Relaxed structures from a DFT study of SiMe3(NEt2) adsorbed on β-Si3N4(0001) with 6.0 NH2 and 6.0 NH per nm²

They can include metastable forms and reference structures, such as a clean host or a free molecule. Learned potentials proposed many of the starting structures, and made any amorphous part.

A slab (C7H64N70Si46), relaxed in r2SCAN+rVV10 with the first 60 atoms held:
187
Lattice="13.1581 0 0 -6.5791 11.3953 0 0 0 30" pbc="T T F"
H 10.907 0.976 5
H 6.859 1.361 5
H 1.971 1.461 5
H 4.328 4.775 5
H 0.28 5.159 5
H 8.55 5.26 5
H -2.251 8.573 5
H 6.859 8.957 5
H 1.971 9.058 5
H 4.546 1.866 5.36
H -0.657 2.727 5.36
H 9.268 3.005 5.359
H -2.033 5.664 5.36
H 5.922 6.525 5.36
H 2.689 6.803 5.359
H 4.546 9.463 5.36
H -0.657 10.323 5.36
H -3.89 10.602 5.359
N 8.772 0 6.197
Si 10.487 0.212 6.197
Si 7.731 1.379 6.197
Si 1.52 2.207 6.197
N -0.203 2.392 6.197
N 4.609 2.426 6.197
N 8.752 2.779 6.197
N 2.193 3.798 6.197
Si 3.908 4.011 6.197
Si 1.152 5.177 6.197
Si 8.099 6.006 6.197
N -1.97 6.225 6.197
N 6.376 6.191 6.197
N 2.173 6.577 6.197
N -4.386 7.597 6.197
Si -2.672 7.809 6.197
Si 7.731 8.975 6.197
Si 1.52 9.804 6.197
N -0.203 9.989 6.197
N 4.609 10.023 6.197
N -4.406 10.375 6.197
N 4.386 0 7.649
N 10.985 1.02 7.649
N 1.97 1.372 7.649
N 6.782 1.406 7.649
Si 5.059 1.591 7.649
Si -1.152 2.42 7.649
Si 9.251 3.586 7.649
N -2.193 3.799 7.649
N 4.406 4.818 7.649
N 0.203 5.205 7.649
N 8.549 5.171 7.649
Si -1.52 5.389 7.649
Si 5.427 6.218 7.649
Si 2.672 7.384 7.649
N 4.386 7.597 7.649
N -2.173 8.617 7.649
N 1.97 8.969 7.649
N 6.782 9.003 7.649
Si 5.059 9.188 7.649
Si -1.152 10.017 7.649
Si -3.908 11.183 7.649
N 8.772 0 9.132
Si 10.493 0.201 9.102
Si 7.738 1.39 9.102
Si 1.505 2.208 9.102
N -0.22 2.392 9.095
N 4.617 2.413 9.095
N 8.76 2.792 9.095
N 2.192 3.799 9.133
Si 3.913 3.999 9.103
Si 1.158 5.19 9.103
Si 8.085 6.006 9.102
N -1.963 6.212 9.094
N 6.36 6.189 9.095
N 2.181 6.59 9.095
N -4.386 7.597 9.132
Si -2.666 7.797 9.101
Si 7.738 8.987 9.102
Si 1.506 9.804 9.102
N -0.219 9.989 9.095
N 4.616 10.01 9.094
N -4.399 10.389 9.095
N 4.386 0 10.649
N 10.991 1.002 10.556
N 1.952 1.377 10.556
N 6.795 1.421 10.557
Si 5.075 1.587 10.556
Si -1.162 2.408 10.558
Si 9.246 3.602 10.557
N 4.411 4.8 10.558
N 0.215 5.221 10.557
N 8.529 5.175 10.557
Si -1.505 5.386 10.555
Si 5.416 6.206 10.557
Si 2.668 7.398 10.558
N 4.387 7.596 10.649
N -2.169 8.602 10.554
N 1.952 8.972 10.556
N 6.793 9.016 10.556
Si 5.074 9.183 10.555
Si -1.163 10.006 10.556
Si -3.913 11.199 10.556
N -2.193 3.799 10.651
N -0.156 2.421 11.941
N 4.561 2.451 11.939
N 8.752 2.727 11.94
N 6.42 6.216 11.942
N -2.035 6.252 11.931
N 2.181 6.518 11.94
N -0.156 10.017 11.937
N 4.561 10.048 11.937
N -4.407 10.322 11.937
Si 10.476 0.225 12.018
Si 7.723 1.363 12.019
Si 1.539 2.208 12.021
Si 3.897 4.024 12.02
Si 1.143 5.16 12.023
Si 8.115 6.009 12.02
Si -2.689 7.83 12.016
Si 7.719 8.962 12.02
Si 1.538 9.807 12.018
N 8.772 0.001 12.183
N 2.193 3.798 12.19
N 8.767 7.6 12.185
H 4.141 1.816 12.617
H 9.512 2.677 12.618
H -0.486 3.114 12.614
H -2.469 5.619 12.602
H 2.938 6.472 12.62
H 6.082 6.897 12.621
H 4.144 9.416 12.619
H -3.65 10.276 12.619
H -0.497 10.693 12.62
N 10.918 1.128 13.42
N 6.723 1.293 13.428
N 2.108 1.371 13.422
N 4.344 4.92 13.433
N 0.105 5.112 13.399
N 8.686 5.179 13.428
H -0.585 5.851 13.427
N -2.246 8.734 13.421
N 6.719 8.893 13.429
N 2.103 8.972 13.421
H 1.802 8.016 13.545
H 1.798 0.42 13.562
H 11.896 1.34 13.559
H 6.054 2.038 13.562
H 8.377 4.228 13.569
H 5.327 5.126 13.55
H -1.265 8.934 13.557
H 6.052 9.639 13.565
H 10.468 0.848 14.279
H 7.218 1.08 14.283
H 2.064 1.909 14.276
H 3.943 4.554 14.286
H 0.547 5.013 14.304
H 8.644 5.719 14.281
H -2.68 8.418 14.277
H 7.217 8.679 14.282
H 2.037 9.495 14.283
H -1.843 3.472 14.943
H -1.838 6.491 15.281
H 2.436 6.222 15.387
H 0.564 3.034 15.492
H 1.02 7.247 15.628
H 2.09 3.869 15.685
C 11.129 3.381 16.016
C 1.849 6.753 16.14
H 10.045 3.404 16.16
C 1.183 3.559 16.227
H 11.481 2.4 16.345
C -1.933 6.411 16.366
H -2.994 6.494 16.622
H 2.494 7.52 16.578
N 0.471 4.747 16.669
H -1.424 7.27 16.812
H 2.143 1.751 16.959
Si -1.238 4.777 16.962
C 1.314 5.808 17.21
C 1.566 2.595 17.347
H 0.671 2.2 17.833
H 2.148 5.373 17.777
H 0.737 6.386 17.94
H 2.17 3.092 18.109
C -1.633 4.611 18.789
H 10.448 4.679 18.966
H -1.291 3.65 19.183
H -1.157 5.396 19.382

A slab (C7H64N70Si46), relaxed in r2SCAN+rVV10 with the first 60 atoms held:
187
Lattice="13.1581 0 0 -6.5791 11.3953 0 0 0 30" pbc="T T F"
H 10.907 0.976 5
H 6.859 1.361 5
H 1.971 1.461 5
H 4.328 4.775 5
H 0.28 5.159 5
H 8.55 5.26 5
H -2.251 8.573 5
H 6.859 8.957 5
H 1.971 9.058 5
H 4.546 1.866 5.36
H -0.657 2.727 5.36
H 9.268 3.005 5.359
H -2.033 5.664 5.36
H 5.922 6.525 5.36
H 2.689 6.803 5.359
H 4.546 9.463 5.36
H -0.657 10.323 5.36
H -3.89 10.602 5.359
N 8.772 0 6.197
Si 10.487 0.212 6.197
Si 7.731 1.379 6.197
Si 1.52 2.207 6.197
N -0.203 2.392 6.197
N 4.609 2.426 6.197
N 8.752 2.779 6.197
N 2.193 3.798 6.197
Si 3.908 4.011 6.197
Si 1.152 5.177 6.197
Si 8.099 6.006 6.197
N -1.97 6.225 6.197
N 6.376 6.191 6.197
N 2.173 6.577 6.197
N -4.386 7.597 6.197
Si -2.672 7.809 6.197
Si 7.731 8.975 6.197
Si 1.52 9.804 6.197
N -0.203 9.989 6.197
N 4.609 10.023 6.197
N -4.406 10.375 6.197
N 4.386 0 7.649
N 10.985 1.02 7.649
N 1.97 1.372 7.649
N 6.782 1.406 7.649
Si 5.059 1.591 7.649
Si -1.152 2.42 7.649
Si 9.251 3.586 7.649
N -2.193 3.799 7.649
N 4.406 4.818 7.649
N 0.203 5.205 7.649
N 8.549 5.171 7.649
Si -1.52 5.389 7.649
Si 5.427 6.218 7.649
Si 2.672 7.384 7.649
N 4.386 7.597 7.649
N -2.173 8.617 7.649
N 1.97 8.969 7.649
N 6.782 9.003 7.649
Si 5.059 9.188 7.649
Si -1.152 10.017 7.649
Si -3.908 11.183 7.649
N 8.772 0 9.132
Si 10.493 0.201 9.102
Si 7.738 1.39 9.102
Si 1.505 2.208 9.102
N -0.22 2.393 9.095
N 4.617 2.413 9.095
N 8.76 2.792 9.095
N 2.193 3.798 9.133
Si 3.914 3.998 9.103
Si 1.159 5.189 9.103
Si 8.085 6.006 9.102
N -1.961 6.212 9.095
N 6.36 6.19 9.094
N 2.181 6.591 9.095
N -4.386 7.597 9.132
Si -2.664 7.797 9.102
Si 7.738 8.987 9.101
Si 1.506 9.805 9.102
N -0.219 9.989 9.095
N 4.617 10.01 9.095
N -4.399 10.389 9.094
N 4.385 0.001 10.649
N 10.992 1.002 10.557
N 1.949 1.377 10.555
N 6.795 1.42 10.557
Si 5.075 1.588 10.558
Si -1.162 2.409 10.557
Si 9.247 3.601 10.556
N -2.193 3.799 10.649
N 4.412 4.8 10.557
N 0.217 5.22 10.559
N 8.531 5.173 10.556
Si -1.503 5.386 10.557
Si 5.416 6.206 10.555
Si 2.667 7.4 10.557
N 4.386 7.596 10.647
N -2.167 8.599 10.558
N 1.951 8.973 10.557
N 6.794 9.015 10.555
Si 5.074 9.182 10.555
Si -1.163 10.006 10.557
Si -3.913 11.2 10.555
N -0.155 2.43 11.938
N 4.561 2.452 11.94
N 8.756 2.723 11.938
N -2.019 6.25 11.94
N 6.424 6.222 11.935
N 2.177 6.525 11.941
N -0.159 10.017 11.941
N 4.561 10.046 11.938
N -4.398 10.308 11.931
Si 10.475 0.223 12.017
Si 7.724 1.362 12.019
Si 1.54 2.214 12.021
Si 3.901 4.027 12.024
Si 1.146 5.164 12.023
Si 8.117 6.004 12.019
Si -2.682 7.823 12.019
Si 7.723 8.953 12.016
Si 1.536 9.804 12.02
N 2.196 3.803 12.194
N 8.773 7.593 12.186
N 2.192 11.394 12.183
H 4.126 1.818 12.612
H 9.513 2.678 12.619
H -0.493 3.116 12.613
H -2.44 5.616 12.618
H 2.937 6.478 12.619
H 6.083 6.897 12.618
H 4.145 9.413 12.62
H -3.635 10.254 12.606
H -0.494 10.701 12.619
N 10.925 1.125 13.421
N 2.106 1.347 13.39
N 6.721 1.291 13.424
N 4.356 4.934 13.422
N 0.139 5.099 13.427
N 8.675 5.171 13.428
N -2.245 8.727 13.431
N 6.722 8.887 13.426
N 2.097 8.974 13.429
H 1.827 0.379 13.456
H 11.907 1.332 13.534
H 5.336 5.143 13.541
H -0.536 5.842 13.544
H 6.042 2.027 13.551
H 8.363 4.219 13.558
H 1.789 8.021 13.563
H -1.263 8.934 13.555
H 6.06 9.639 13.561
H 10.507 0.812 14.286
H 7.207 1.079 14.284
H 2.096 1.79 14.298
H 3.928 4.642 14.289
H 0.63 4.905 14.288
H 8.602 5.705 14.283
H -2.656 8.374 14.284
H 7.224 8.681 14.279
H 2.032 9.509 14.283
H -0.419 2.587 15.154
H -2.516 11.351 15.168
H 2.298 3.838 15.295
H 0.428 0.167 15.433
H 4.377 1.662 15.447
H -4.686 10.621 15.513
C 4.319 0.688 15.937
C -5.369 11.228 16.121
C -0.491 2.586 16.244
H 5.312 0.436 16.322
C 2.26 3.887 16.388
H 12.012 1.764 16.542
H -0.988 3.518 16.53
N 1.934 0.992 16.62
H 1.867 4.869 16.668
H 3.286 3.828 16.759
H 6.668 9.488 16.782
Si 1.19 2.493 17.046
C 3.296 0.714 17.067
C 7.166 10.361 17.212
H -3.257 11.155 17.612
H 3.592 1.474 17.799
H 6.423 10.93 17.776
H -5.239 10.006 17.918
C 1.021 2.708 18.901
H 0.61 3.69 19.149
H 0.356 1.951 19.324
H 1.984 2.62 19.41

A slab (C7H64N70Si46), relaxed in r2SCAN+rVV10 with the first 60 atoms held:
187
Lattice="13.1581 0 0 -6.5791 11.3953 0 0 0 30" pbc="T T F"
H 10.907 0.976 5
H 6.859 1.361 5
H 1.971 1.461 5
H 4.328 4.775 5
H 0.28 5.159 5
H 8.55 5.26 5
H -2.251 8.573 5
H 6.859 8.957 5
H 1.971 9.058 5
H 4.546 1.866 5.36
H -0.657 2.727 5.36
H 9.268 3.005 5.359
H -2.033 5.664 5.36
H 5.922 6.525 5.36
H 2.689 6.803 5.359
H 4.546 9.463 5.36
H -0.657 10.323 5.36
H -3.89 10.602 5.359
N 8.772 0 6.197
Si 10.487 0.212 6.197
Si 7.731 1.379 6.197
Si 1.52 2.207 6.197
N -0.203 2.392 6.197
N 4.609 2.426 6.197
N 8.752 2.779 6.197
N 2.193 3.798 6.197
Si 3.908 4.011 6.197
Si 1.152 5.177 6.197
Si 8.099 6.006 6.197
N -1.97 6.225 6.197
N 6.376 6.191 6.197
N 2.173 6.577 6.197
N -4.386 7.597 6.197
Si -2.672 7.809 6.197
Si 7.731 8.975 6.197
Si 1.52 9.804 6.197
N -0.203 9.989 6.197
N 4.609 10.023 6.197
N -4.406 10.375 6.197
N 4.386 0 7.649
N 10.985 1.02 7.649
N 1.97 1.372 7.649
N 6.782 1.406 7.649
Si 5.059 1.591 7.649
Si -1.152 2.42 7.649
Si 9.251 3.586 7.649
N -2.193 3.799 7.649
N 4.406 4.818 7.649
N 0.203 5.205 7.649
N 8.549 5.171 7.649
Si -1.52 5.389 7.649
Si 5.427 6.218 7.649
Si 2.672 7.384 7.649
N 4.386 7.597 7.649
N -2.173 8.617 7.649
N 1.97 8.969 7.649
N 6.782 9.003 7.649
Si 5.059 9.188 7.649
Si -1.152 10.017 7.649
Si -3.908 11.183 7.649
N 8.772 0 9.132
Si 10.493 0.201 9.103
Si 7.738 1.39 9.102
Si 1.505 2.208 9.103
N -0.22 2.392 9.096
N 4.616 2.413 9.095
N 8.76 2.791 9.094
N 2.192 3.798 9.133
Si 3.913 3.998 9.102
Si 1.158 5.19 9.103
Si 8.084 6.006 9.101
N -1.962 6.211 9.094
N 6.36 6.191 9.094
N 2.181 6.591 9.094
N -4.386 7.597 9.133
Si -2.665 7.797 9.102
Si 7.738 8.988 9.103
Si 1.506 9.804 9.103
N -0.219 9.988 9.095
N 4.618 10.011 9.095
N -4.399 10.39 9.095
N 4.386 0 10.649
N 10.991 1.002 10.558
N 1.95 1.376 10.558
N 6.794 1.419 10.556
Si 5.074 1.587 10.556
Si -1.162 2.408 10.558
Si 9.246 3.601 10.555
N -2.193 3.798 10.649
N 4.411 4.8 10.555
N 0.217 5.222 10.558
N 8.528 5.173 10.555
Si -1.504 5.385 10.555
Si 5.414 6.208 10.553
Si 2.668 7.399 10.556
N 4.386 7.599 10.646
N -2.167 8.599 10.558
N 1.951 8.972 10.558
N 6.795 9.018 10.557
Si 5.075 9.185 10.557
Si -1.163 10.005 10.557
Si -3.912 11.199 10.557
N -0.158 2.422 11.943
N 4.56 2.451 11.937
N 8.755 2.721 11.936
N -2.034 6.246 11.933
N 6.42 6.226 11.933
N 2.185 6.518 11.937
N -0.157 10.018 11.939
N 4.562 10.049 11.94
N -4.402 10.318 11.938
Si 10.476 0.227 12.02
Si 7.723 1.361 12.019
Si 1.537 2.209 12.023
Si 3.899 4.026 12.02
Si 1.146 5.162 12.024
Si 8.111 6.008 12.015
Si -2.686 7.824 12.019
Si 7.722 8.959 12.021
Si 1.537 9.805 12.021
N 8.771 -0.001 12.186
N 2.194 3.798 12.194
N 8.769 7.596 12.188
H 4.144 1.817 12.618
H 9.51 2.678 12.619
H -0.493 3.109 12.619
H -2.471 5.608 12.598
H 2.947 6.467 12.613
H 6.08 6.903 12.615
H 4.143 9.417 12.622
H -3.646 10.274 12.62
H -0.497 10.696 12.621
N 10.915 1.13 13.431
N 6.722 1.296 13.428
N 2.099 1.362 13.421
N 4.356 4.93 13.418
N 0.12 5.119 13.406
N 8.66 5.162 13.418
N -2.236 8.719 13.429
N 6.722 8.892 13.429
N 2.099 8.967 13.425
H 1.788 0.41 13.548
H 8.342 4.21 13.535
H 5.337 5.138 13.533
H -0.571 5.854 13.466
H 1.807 8.006 13.532
H 11.896 1.333 13.564
H 6.054 2.041 13.56
H -1.254 8.926 13.551
H 6.054 9.636 13.565
H 10.487 0.792 14.283
H 7.217 1.083 14.283
H 2.065 1.885 14.285
H 3.936 4.616 14.28
H 0.552 4.949 14.306
H 8.59 5.685 14.279
H -2.647 8.373 14.285
H 7.216 8.674 14.283
H 1.997 9.48 14.291
H -2.416 5.883 15.073
H -1.437 3.65 15.33
H 2.202 3.691 15.39
H 0.273 7.386 15.357
H 0.043 2.755 15.505
H 2.435 5.374 15.854
C -0.709 3.32 16.074
C 2.373 4.355 16.242
C -2.532 5.971 16.155
H -3.056 6.908 16.366
C 0.145 7.418 16.442
H 9.982 5.152 16.485
H 11.369 1.509 16.588
H 3.337 4.092 16.687
N -0.072 4.485 16.674
H -0.331 8.369 16.697
H 1.141 7.421 16.895
Si -0.886 5.97 17.034
C -1.384 2.395 17.083
C 1.24 4.238 17.256
H 10.953 2.911 17.586
H 1.263 3.246 17.725
H -0.682 2.058 17.849
H 1.419 4.951 18.07
C -1.172 6.176 18.876
H -1.662 7.13 19.091
H -1.808 5.378 19.267
H -0.238 6.16 19.442

A slab (C7H64N70Si46), relaxed in r2SCAN+rVV10 with the first 60 atoms held:
187
Lattice="13.1581 0 0 -6.5791 11.3953 0 0 0 30" pbc="T T F"
H 10.907 0.976 5
H 6.859 1.361 5
H 1.971 1.461 5
H 4.328 4.775 5
H 0.28 5.159 5
H 8.55 5.26 5
H -2.251 8.573 5
H 6.859 8.957 5
H 1.971 9.058 5
H 4.546 1.866 5.36
H -0.657 2.727 5.36
H 9.268 3.005 5.359
H -2.033 5.664 5.36
H 5.922 6.525 5.36
H 2.689 6.803 5.359
H 4.546 9.463 5.36
H -0.657 10.323 5.36
H -3.89 10.602 5.359
N 8.772 0 6.197
Si 10.487 0.212 6.197
Si 7.731 1.379 6.197
Si 1.52 2.207 6.197
N -0.203 2.392 6.197
N 4.609 2.426 6.197
N 8.752 2.779 6.197
N 2.193 3.798 6.197
Si 3.908 4.011 6.197
Si 1.152 5.177 6.197
Si 8.099 6.006 6.197
N -1.97 6.225 6.197
N 6.376 6.191 6.197
N 2.173 6.577 6.197
N -4.386 7.597 6.197
Si -2.672 7.809 6.197
Si 7.731 8.975 6.197
Si 1.52 9.804 6.197
N -0.203 9.989 6.197
N 4.609 10.023 6.197
N -4.406 10.375 6.197
N 4.386 0 7.649
N 10.985 1.02 7.649
N 1.97 1.372 7.649
N 6.782 1.406 7.649
Si 5.059 1.591 7.649
Si -1.152 2.42 7.649
Si 9.251 3.586 7.649
N -2.193 3.799 7.649
N 4.406 4.818 7.649
N 0.203 5.205 7.649
N 8.549 5.171 7.649
Si -1.52 5.389 7.649
Si 5.427 6.218 7.649
Si 2.672 7.384 7.649
N 4.386 7.597 7.649
N -2.173 8.617 7.649
N 1.97 8.969 7.649
N 6.782 9.003 7.649
Si 5.059 9.188 7.649
Si -1.152 10.017 7.649
Si -3.908 11.183 7.649
N 8.772 0.001 9.132
Si 10.493 0.201 9.102
Si 7.738 1.391 9.102
Si 1.506 2.208 9.102
N -0.218 2.392 9.095
N 4.616 2.413 9.095
N 8.759 2.793 9.095
N 2.193 3.799 9.132
Si 3.914 3.999 9.103
Si 1.158 5.189 9.102
Si 8.085 6.007 9.103
N -1.962 6.211 9.094
N 6.36 6.19 9.095
N 2.181 6.59 9.095
N -4.386 7.597 9.132
Si -2.664 7.797 9.102
Si 7.738 8.987 9.102
Si 1.506 9.805 9.101
N -0.219 9.989 9.095
N 4.617 10.01 9.094
N -4.399 10.389 9.095
N 10.991 1.005 10.555
N 1.953 1.375 10.557
N 6.794 1.422 10.556
Si 5.074 1.586 10.557
Si -1.163 2.41 10.556
Si 9.246 3.604 10.556
N -2.193 3.799 10.648
N 4.411 4.8 10.557
N 0.215 5.219 10.557
N 8.53 5.176 10.558
Si -1.506 5.386 10.556
Si 5.416 6.207 10.557
Si 2.667 7.399 10.557
N 4.386 7.597 10.649
N -2.165 8.597 10.557
N 1.953 8.973 10.555
N 6.794 9.017 10.555
Si 5.074 9.184 10.555
Si -1.162 10.004 10.557
Si -3.912 11.197 10.558
N -2.193 11.394 10.651
N -0.157 2.421 11.938
N 4.562 2.451 11.94
N 8.753 2.729 11.94
N -2.024 6.246 11.938
N 6.42 6.218 11.94
N 2.175 6.522 11.941
N -0.149 10.028 11.935
N 4.559 10.052 11.934
N -4.405 10.32 11.941
Si 10.478 0.231 12.018
Si 7.724 1.367 12.018
Si 1.537 2.209 12.019
Si 3.898 4.024 12.021
Si 1.143 5.16 12.019
Si 8.114 6.008 12.023
Si -2.684 7.823 12.021
Si 7.719 8.958 12.02
Si 1.545 9.812 12.015
N 8.774 0.006 12.183
N 2.193 3.798 12.185
N 8.77 7.597 12.189
H 4.148 1.818 12.624
H 9.509 2.684 12.621
H -0.495 3.101 12.619
H -2.451 5.612 12.614
H 2.938 6.466 12.615
H 6.083 6.901 12.619
H 4.138 9.421 12.615
H -3.64 10.26 12.612
H -0.484 10.717 12.609
N 10.919 1.131 13.427
N 6.724 1.293 13.429
N 2.092 1.37 13.429
N 4.336 4.927 13.428
N 0.135 5.086 13.423
N 8.676 5.176 13.43
N -2.216 8.739 13.399
N 6.702 8.888 13.414
N 2.116 8.981 13.418
H 1.763 0.421 13.542
H -0.546 5.824 13.536
H 1.838 8.019 13.545
H -1.238 8.983 13.467
H 6.031 9.634 13.53
H 11.898 1.338 13.561
H 6.063 2.044 13.57
H 8.367 4.225 13.569
H 5.315 5.14 13.561
H 10.487 0.807 14.281
H 7.231 1.082 14.277
H 1.99 1.898 14.286
H 3.905 4.607 14.283
H 0.635 4.913 14.284
H 8.628 5.712 14.286
H -2.596 8.488 14.3
H 7.193 8.698 14.276
H 2.058 9.503 14.28
H 0.304 7.546 15.143
H -3.996 10.301 15.275
H -2.479 6.327 15.433
H -0.379 9.899 15.352
H -1.769 10.944 15.42
H -4.424 8.655 15.747
C -1.107 10.332 16.044
C -4.271 9.67 16.123
C 0.41 7.497 16.229
C -2.413 6.365 16.525
H 0.83 6.518 16.477
H 1.141 8.25 16.533
H -5.219 10.034 16.528
H 6.717 0.646 16.554
N -1.878 9.258 16.658
H -2.082 5.381 16.867
H -3.421 6.522 16.918
Si -1.234 7.711 17.084
C -0.376 11.215 17.053
C -3.175 9.664 17.183
H 0.365 10.636 17.608
H -3.102 10.657 17.644
H 5.51 0.254 17.776
H -3.466 8.986 17.994
C -0.999 7.538 18.937
H -0.617 6.547 19.195
H -0.287 8.278 19.313
H -1.935 7.676 19.483

The free adsorbate (C7H19NSi), relaxed in r2SCAN+rVV10:
28
C7H19NSi
Si -1.168 0.043 0.086
C -1.865 1.685 -0.484
H -1.725 1.821 -1.559
H -1.387 2.528 0.021
H -2.936 1.748 -0.273
C -1.958 -1.355 -0.869
H -1.766 -1.276 -1.941
H -1.611 -2.335 -0.535
H -3.041 -1.329 -0.726
C -1.585 -0.15 1.906
H -1.256 -1.119 2.289
H -2.662 -0.072 2.077
H -1.104 0.622 2.513
C 1.645 -2.126 0.458
C 1.262 -1.158 -0.66
N 0.535 0.018 -0.207
C 1.372 1.092 0.312
C 1.947 1.985 -0.783
H 2.238 -2.958 0.071
H 2.233 -1.625 1.229
H 0.751 -2.536 0.933
H 2.168 -0.833 -1.185
H 0.66 -1.686 -1.404
H 0.784 1.707 1.001
H 2.19 0.676 0.915
H 2.539 1.404 -1.492
H 1.144 2.472 -1.336
H 2.595 2.756 -0.359
